Relaxed structures from a DFT study of interstitial H at the intrinsic stacking fault on (111) in InP (F-43m)

They can include metastable forms, forms that only their symmetry keeps from distorting, and reference structures, such as a clean host or a free molecule. Many lattices were held, and may come from another functional. Learned potentials proposed many of the starting structures, and made any amorphous part.

A periodic cell with the fault and a point defect at one site (1 H, 96 In and 96 P atoms, charge +1), relaxed in r2SCAN:
193
Lattice="12.6145 -7.283 0 0 14.566 0 0 0 27.4822" pbc="T T T"
In 10.509 -3.641 0
In 12.612 0 -0.003
In 6.3 3.639 0.003
In 10.51 3.641 -0.002
In 8.407 7.284 -0.002
In 2.1 10.923 0
In 6.305 10.924 -0.003
P 6.308 -3.641 2.569
P 10.512 -3.64 2.571
P 0 0.001 2.569
P 4.204 0 2.569
P 8.408 0.002 2.568
P 2.101 3.642 2.569
P 6.305 3.642 2.573
P 10.513 3.644 2.57
P -0.001 7.285 2.57
P 4.204 7.283 2.568
P 8.411 7.285 2.57
P 2.103 10.925 2.571
In 8.41 -4.854 3.425
In 2.102 -1.213 3.424
In 6.307 -1.213 3.423
In 10.511 -1.211 3.421
In 0 2.428 3.424
In 4.203 2.428 3.424
In 8.411 2.43 3.421
In 2.102 6.07 3.423
In 6.309 6.071 3.421
In 10.513 6.071 3.425
In 0.001 9.712 3.425
In 4.206 9.71 3.421
P 8.415 -4.853 6
P 2.106 -1.211 6
P 6.311 -1.212 5.998
P 10.513 -1.209 5.996
P 0.004 2.43 6
P 4.208 2.43 5.999
P 8.417 2.432 5.995
P 2.105 6.072 5.998
P 6.314 6.074 5.995
P 10.517 6.073 6
P 0.004 9.715 6
P 4.209 9.71 5.996
In 4.209 -2.429 6.844
In 8.414 -2.425 6.849
In 6.315 1.218 6.842
In 10.517 1.218 6.85
In 0 4.86 6.844
In 4.212 4.861 6.842
In 8.414 4.858 6.848
In 2.107 8.5 6.849
In 6.313 8.5 6.85
In 10.517 -6.066 6.853
In 2.106 1.216 6.852
In 0.005 12.142 6.853
P 10.519 -6.067 9.433
P 4.211 -2.432 9.42
P 8.418 -2.425 9.427
P 2.115 1.221 9.432
P 6.324 1.221 9.417
P 10.521 1.219 9.427
P -0.001 4.862 9.421
P 4.22 4.866 9.417
P 8.415 4.858 9.425
P 2.109 8.502 9.427
P 6.316 8.502 9.427
P 0.006 12.143 9.433
In 6.316 -3.637 10.28
In 10.518 -3.639 10.285
In 0.01 0.006 10.278
In 4.228 -0.002 10.255
In 8.421 0.003 10.279
In 6.314 3.645 10.28
In 10.515 3.645 10.281
In 2.112 3.662 10.255
In 0.009 7.288 10.28
In 4.213 7.291 10.279
In 8.414 7.284 10.28
In 2.108 10.928 10.285
P 4.245 -0.009 12.837
P 2.115 3.68 12.838
P 6.316 -3.634 12.866
P 10.518 -3.641 12.875
P 0.017 0.009 12.878
P 8.425 0 12.863
P 6.312 3.644 12.867
P 10.511 3.644 12.868
P 0.011 7.286 12.866
P 4.213 7.296 12.863
P 8.412 7.28 12.867
P 2.106 10.928 12.875
In 2.147 1.239 13.597
In 4.212 -2.426 13.72
In 8.415 -2.423 13.727
In 6.33 1.217 13.72
In 10.523 1.214 13.718
In 0.004 4.86 13.72
In 4.219 4.873 13.719
In 8.41 4.855 13.729
In 12.612 4.858 13.701
In 2.109 8.499 13.727
In 6.313 8.506 13.717
In 10.513 8.492 13.701
P 2.411 1.391 16.188
P 8.414 -2.432 16.312
P 12.611 -2.422 16.307
P 6.354 1.225 16.306
P 10.52 1.185 16.302
P 12.606 4.783 16.301
P 4.237 4.891 16.306
P 8.416 4.859 16.315
P 2.1 8.504 16.311
P 6.285 8.518 16.302
P 10.441 8.527 16.3
P 4.208 12.133 16.307
H 1.244 0.713 16.621
In 6.315 -3.635 17.183
In 10.515 -3.612 17.205
In 4.321 -0.04 17.207
In 8.428 -0.012 17.182
In 6.316 3.647 17.183
In 10.477 3.582 17.181
In 2.126 3.762 17.207
In 0.008 7.287 17.183
In 4.202 7.306 17.182
In 8.338 7.282 17.182
In 2.128 10.913 17.205
In 12.102 6.99 17.393
P 10.491 -3.634 19.765
P 4.203 -0.001 19.763
P 8.403 -0.001 19.753
P 12.609 -0.006 19.753
P 2.099 3.642 19.763
P 6.305 3.641 19.753
P 10.503 3.637 19.755
P 4.199 7.28 19.753
P 8.4 7.28 19.756
P 12.595 7.273 19.84
P 2.097 10.904 19.765
P 6.298 10.925 19.753
In 12.594 -4.82 20.624
In 6.309 -1.22 20.629
In 10.504 -1.203 20.627
In 4.208 2.431 20.621
In 8.4 2.422 20.622
In 12.6 2.416 20.624
In 2.097 6.076 20.628
In 6.296 6.066 20.622
In 4.208 9.7 20.627
In 8.392 9.706 20.624
In 2.122 13.319 20.623
In 10.462 6.042 20.679
P 12.611 -4.857 23.19
P 6.302 -1.216 23.195
P 10.507 -1.214 23.194
P 4.202 2.427 23.188
P 8.404 2.425 23.191
P 12.609 2.424 23.191
P 2.097 6.068 23.195
P 6.3 6.068 23.191
P 10.498 6.062 23.23
P 4.201 9.709 23.194
P 8.402 9.71 23.191
P 2.098 13.352 23.189
In 2.102 1.215 24.05
In 10.504 -6.062 24.055
In 8.406 -2.428 24.054
In 12.609 -2.428 24.054
In 6.303 1.212 24.053
In 10.506 1.213 24.055
In 8.389 4.845 24.068
In 4.199 4.855 24.053
In 2.099 8.496 24.053
In 6.302 8.494 24.056
In 0.001 12.13 24.055
In 4.201 12.136 24.054
P 10.509 -6.068 26.624
P 8.406 -2.428 26.623
P 12.611 -2.428 26.623
P 2.099 1.213 26.619
P 6.303 1.213 26.622
P 10.508 1.214 26.624
P 4.201 4.854 26.622
P 8.402 4.852 26.633
P 12.613 4.854 26.624
P 2.099 8.496 26.623
P 6.304 8.496 26.624
P 4.201 12.137 26.623
In 4.201 -0.001 27.479
In 8.405 0 27.478
In 2.099 3.641 27.479
In 4.201 7.281 27.478
In 12.612 7.283 27.478

A periodic cell with the fault and a point defect at one site (1 H, 96 In and 96 P atoms, charge +1), relaxed in r2SCAN:
193
Lattice="12.6145 -7.283 0 0 14.566 0 0 0 27.4822" pbc="T T T"
In 10.513 -3.641 -0.002
In 6.302 3.642 -0.001
In 2.101 10.931 -0.002
P 6.305 -3.641 2.563
P 10.514 -3.643 2.573
P -0.001 0.001 2.568
P 4.204 0.001 2.568
P 8.408 0.001 2.563
P 12.613 -0.001 2.563
P 2.101 3.642 2.568
P 6.303 3.64 2.573
P 10.513 3.642 2.563
P 4.204 7.282 2.563
P 8.409 7.284 2.563
P 2.102 10.929 2.572
In 8.407 -4.854 3.413
In 2.102 -1.209 3.423
In 6.308 -1.214 3.414
In 10.51 -1.212 3.414
In 0.003 2.426 3.423
In 4.2 2.426 3.424
In 8.411 2.429 3.413
In 2.102 6.071 3.415
In 6.309 6.071 3.414
In 10.51 6.069 3.414
In -0.001 9.709 3.413
In 4.204 9.709 3.414
P 8.403 -4.853 5.989
P 2.102 -1.211 6.004
P 6.308 -1.215 5.992
P 10.506 -1.212 5.99
P 0.004 2.424 6.004
P 4.201 2.424 6.004
P 8.416 2.43 5.99
P 2.103 6.068 5.992
P 6.314 6.071 5.99
P 10.513 6.068 5.991
P 0.001 9.702 5.99
P 4.205 9.703 5.99
In 8.409 -2.428 6.845
In 12.609 -2.423 6.831
In 6.316 1.215 6.83
In 10.513 1.212 6.847
In 12.613 4.845 6.83
In 4.211 4.86 6.83
In 8.412 4.855 6.845
In 2.103 8.494 6.845
In 6.308 8.496 6.847
In 10.504 8.498 6.83
In 4.207 12.129 6.83
In 2.103 1.213 6.868
P 8.409 -2.427 9.424
P 12.597 -2.413 9.408
P 6.333 1.222 9.407
P 10.514 1.212 9.426
P 12.613 4.829 9.407
P 4.226 4.87 9.408
P 8.415 4.856 9.424
P 2.105 8.493 9.425
P 6.309 8.495 9.426
P 10.491 8.505 9.407
P 4.211 12.112 9.407
P 2.104 1.212 9.473
In 4.256 -0.029 10.221
In 2.105 3.697 10.223
In 12.567 7.253 10.221
In 6.316 -3.648 10.287
In 10.51 -3.64 10.278
In 8.42 -0.004 10.287
In 6.314 3.643 10.277
In 10.508 3.635 10.287
In 0.001 7.291 10.287
In 4.209 7.29 10.288
In 8.404 7.279 10.287
In 2.105 10.918 10.279
P 4.28 -0.042 12.828
P 2.105 3.722 12.83
P 12.546 7.242 12.828
P 6.31 -3.643 12.871
P 10.502 -3.634 12.863
P 8.413 0 12.871
P 6.323 3.649 12.862
P 10.515 3.64 12.871
P 0.001 7.283 12.871
P 4.208 7.283 12.872
P 8.411 7.283 12.871
P 2.104 10.909 12.863
In 2.106 1.212 13.027
In 10.489 -6.043 13.743
In 8.401 -2.422 13.743
In 12.582 -2.419 13.743
In 6.336 1.24 13.742
In 10.514 1.213 13.738
In 4.243 4.864 13.743
In 8.422 4.861 13.743
In 2.104 8.484 13.743
In 6.309 8.496 13.738
In 0.011 12.103 13.743
In 4.198 12.102 13.742
H 2.093 1.23 15.244
P 10.502 -6.062 16.319
P 8.413 -2.427 16.32
P 12.606 -2.419 16.319
P 6.321 1.222 16.318
P 10.514 1.216 16.317
P 4.217 4.864 16.319
P 8.41 4.856 16.32
P 2.104 8.5 16.32
P 6.309 8.499 16.317
P 0.001 12.128 16.319
P 4.207 12.127 16.318
P 2.102 1.217 16.664
In 6.318 -3.646 17.185
In 10.51 -3.637 17.195
In 4.297 -0.049 17.239
In 8.422 -0.002 17.186
In 6.314 3.646 17.196
In 10.505 3.637 17.185
In 2.104 3.747 17.245
In 12.525 7.233 17.243
In 0 7.296 17.186
In 4.209 7.296 17.186
In 8.401 7.281 17.185
In 2.104 10.922 17.195
P 6.309 -3.638 19.756
P 10.51 -3.636 19.761
P 4.219 -0.004 19.795
P 8.411 0.002 19.756
P 6.311 3.647 19.761
P 10.511 3.645 19.756
P 2.103 3.662 19.799
P 0.001 7.288 19.756
P 4.205 7.288 19.756
P 8.409 7.286 19.756
P 12.601 7.278 19.798
P 2.103 10.925 19.76
In 8.408 -4.854 20.619
In 12.607 -4.847 20.63
In 6.324 -1.22 20.641
In 10.514 -1.207 20.619
In 4.214 2.436 20.63
In 8.412 2.428 20.619
In 12.612 2.431 20.619
In 2.103 6.094 20.642
In 6.306 6.076 20.619
In 10.494 6.063 20.642
In 4.209 9.714 20.619
In 2.103 13.346 20.629
P 8.409 -4.852 23.189
P 12.612 -4.851 23.197
P 2.101 -1.211 23.196
P 6.312 -1.214 23.205
P 10.512 -1.21 23.189
P 4.205 2.432 23.197
P 8.408 2.43 23.189
P 12.612 2.433 23.189
P 2.101 6.081 23.207
P 6.305 6.073 23.189
P 10.504 6.069 23.206
P 4.204 9.716 23.189
In 10.511 1.218 24.047
In 6.306 8.501 24.047
In 10.508 -6.065 24.051
In 4.204 -2.425 24.051
In 8.416 -2.428 24.054
In 12.612 -2.422 24.052
In 2.102 1.218 24.051
In 6.308 1.217 24.051
In 4.204 4.861 24.051
In 8.401 4.855 24.055
In 12.612 4.857 24.051
In 2.101 8.51 24.055
P 10.51 -6.066 26.622
P 4.203 -2.425 26.622
P 8.412 -2.427 26.625
P 12.613 -2.425 26.622
P 2.101 1.216 26.622
P 6.305 1.216 26.622
P 10.51 1.216 26.618
P 4.203 4.858 26.623
P 8.403 4.855 26.625
P 12.613 4.858 26.622
P 2.1 8.504 26.625
P 6.305 8.499 26.618
In 12.613 -7.28 27.475
In 6.306 -3.639 27.472
In 4.203 0.003 27.475
In 8.409 0.002 27.472
In 12.613 0.003 27.472
In 2.101 3.644 27.475
In 10.51 3.644 27.472
In 4.203 7.286 27.472
In 8.407 7.285 27.472

A periodic cell with the fault and a point defect at one site (1 H, 96 In and 96 P atoms, charge +1), relaxed in r2SCAN:
193
Lattice="12.6145 -7.283 0 0 14.566 0 0 0 27.4822" pbc="T T T"
In 6.315 -3.646 0.006
In 10.511 -3.639 0.003
In 0 0 0.002
In 4.206 0 0.003
In 2.103 3.643 0.003
In 6.299 3.637 0.006
In 10.511 3.64 0.003
In 0 7.293 0.006
In 8.408 7.283 0.004
In 2.103 10.923 0.003
P 6.312 -3.644 2.576
P 10.513 -3.641 2.574
P 0 0 2.573
P 4.205 0 2.574
P 8.41 0 2.566
P 2.102 3.641 2.574
P 6.303 3.639 2.577
P 10.512 3.642 2.574
P 0 7.289 2.576
P 4.205 7.283 2.566
P 8.41 7.283 2.575
P 2.103 10.925 2.574
In 8.414 -4.857 3.432
In 2.102 -1.213 3.428
In 6.309 -1.214 3.422
In 10.512 -1.212 3.422
In 0 2.427 3.428
In 4.202 2.426 3.432
In 8.409 2.427 3.422
In 2.103 6.071 3.422
In 6.306 6.069 3.422
In 10.513 6.07 3.428
In 0.001 9.715 3.432
In 4.206 9.71 3.422
P 8.416 -4.856 6.007
P 2.104 -1.213 6.003
P 6.31 -1.212 5.995
P 10.513 -1.213 5.996
P 0.002 2.428 6.003
P 4.203 2.426 6.007
P 8.413 2.428 5.996
P 2.106 6.07 5.995
P 6.309 6.071 5.996
P 10.515 6.071 6.003
P 0.002 9.716 6.007
P 4.207 9.711 5.995
In 4.21 -2.428 6.844
In 8.411 -2.425 6.847
In 6.311 1.215 6.847
In 10.514 1.213 6.847
In 0.003 4.859 6.844
In 4.208 4.858 6.847
In 8.41 4.855 6.844
In 2.106 8.497 6.847
In 6.308 8.498 6.847
In 10.518 -6.07 6.86
In 2.101 1.212 6.86
In 0.002 12.144 6.86
P 10.518 -6.069 9.441
P 4.213 -2.429 9.42
P 8.41 -2.422 9.423
P 2.103 1.214 9.441
P 6.316 1.217 9.422
P 10.514 1.211 9.423
P 0.004 4.863 9.42
P 4.212 4.861 9.423
P 8.408 4.854 9.419
P 2.107 8.494 9.423
P 6.306 8.5 9.423
P 0.004 12.143 9.441
In 6.314 -3.641 10.281
In 10.514 -3.63 10.267
In 0.004 0.002 10.306
In 4.217 -0.001 10.267
In 8.413 0.002 10.285
In 6.308 3.642 10.281
In 10.508 3.638 10.267
In 2.108 3.652 10.267
In 0.004 7.288 10.281
In 4.208 7.285 10.285
In 8.405 7.281 10.267
In 2.114 10.921 10.267
P 8.39 7.275 12.85
P 6.316 -3.642 12.866
P 10.513 -3.613 12.85
P 0.003 0.002 12.918
P 4.232 -0.008 12.85
P 8.413 0.002 12.87
P 6.306 3.641 12.866
P 10.495 3.629 12.85
P 2.108 3.669 12.85
P 0.003 7.292 12.866
P 4.208 7.285 12.87
P 2.127 10.912 12.85
In 10.465 -6.038 13.663
In 4.216 -2.429 13.717
In 8.408 -2.42 13.729
In 2.156 1.245 13.664
In 6.318 1.218 13.729
In 10.513 1.209 13.729
In 0.003 4.866 13.717
In 4.213 4.863 13.729
In 8.406 4.853 13.717
In 2.108 8.492 13.73
In 6.303 8.501 13.729
In 0.003 12.083 13.663
P 10.442 -6.025 16.269
P 4.226 -2.436 16.301
P 8.415 -2.424 16.314
P 6.309 1.213 16.314
P 10.513 1.219 16.314
P 2.175 1.257 16.271
P 8.395 4.847 16.301
P 0.003 4.878 16.301
P 4.204 4.859 16.314
P 2.107 8.502 16.314
P 6.311 8.496 16.314
P 0.003 12.058 16.269
In 0.001 0.002 16.46
In 6.325 -3.647 17.18
In 10.53 -3.601 17.179
In 4.232 -0.029 17.179
In 8.412 0.003 17.176
In 6.295 3.636 17.18
In 10.475 3.638 17.179
In 2.09 3.681 17.179
In 0.003 7.302 17.18
In 4.208 7.286 17.176
In 8.387 7.254 17.179
In 2.145 10.922 17.179
H 0.007 0.012 18.677
P 10.506 -3.632 19.75
P 4.218 0.006 19.75
P 8.412 0.002 19.749
P 4.207 7.285 19.749
P 8.401 7.289 19.75
P 6.31 -3.639 19.752
P 6.309 3.643 19.752
P 10.512 3.633 19.75
P 2.113 3.651 19.75
P 0.002 7.286 19.751
P 2.107 10.916 19.75
P 0.003 0.002 20.096
In 8.407 -4.85 20.623
In 6.32 -1.215 20.62
In 10.513 -1.201 20.619
In 4.212 2.433 20.623
In 8.404 2.423 20.62
In 2.107 6.082 20.62
In 6.3 6.068 20.62
In 0.003 9.708 20.623
In 4.216 9.706 20.619
In 2.196 -1.264 20.68
In 0.002 2.533 20.68
In 10.424 6.02 20.678
P 8.408 -4.854 23.19
P 2.116 -1.221 23.234
P 6.308 -1.214 23.19
P 10.513 -1.212 23.19
P 0 2.445 23.234
P 4.207 2.43 23.19
P 8.408 2.429 23.19
P 2.102 6.072 23.19
P 6.306 6.068 23.19
P 10.498 6.062 23.233
P 0 9.709 23.19
P 4.207 9.712 23.19
In 10.503 -6.063 24.064
In 4.223 -2.437 24.077
In 8.412 -2.425 24.052
In 2.112 1.22 24.064
In 6.308 1.212 24.052
In 10.509 1.215 24.052
In 8.392 4.846 24.077
In 0 4.877 24.077
In 4.203 4.858 24.052
In 2.106 8.499 24.052
In 6.307 8.495 24.052
In 0 12.128 24.064
P 10.511 -6.068 26.631
P 4.212 -2.431 26.641
P 8.411 -2.428 26.622
P 2.103 1.215 26.631
P 6.305 1.213 26.622
P 10.511 1.216 26.621
P 0 4.864 26.641
P 4.203 4.855 26.622
P 8.402 4.852 26.641
P 2.102 8.499 26.621
P 6.308 8.496 26.622
P 0 12.137 26.631
In 8.409 0.001 27.477
In 4.205 7.283 27.477
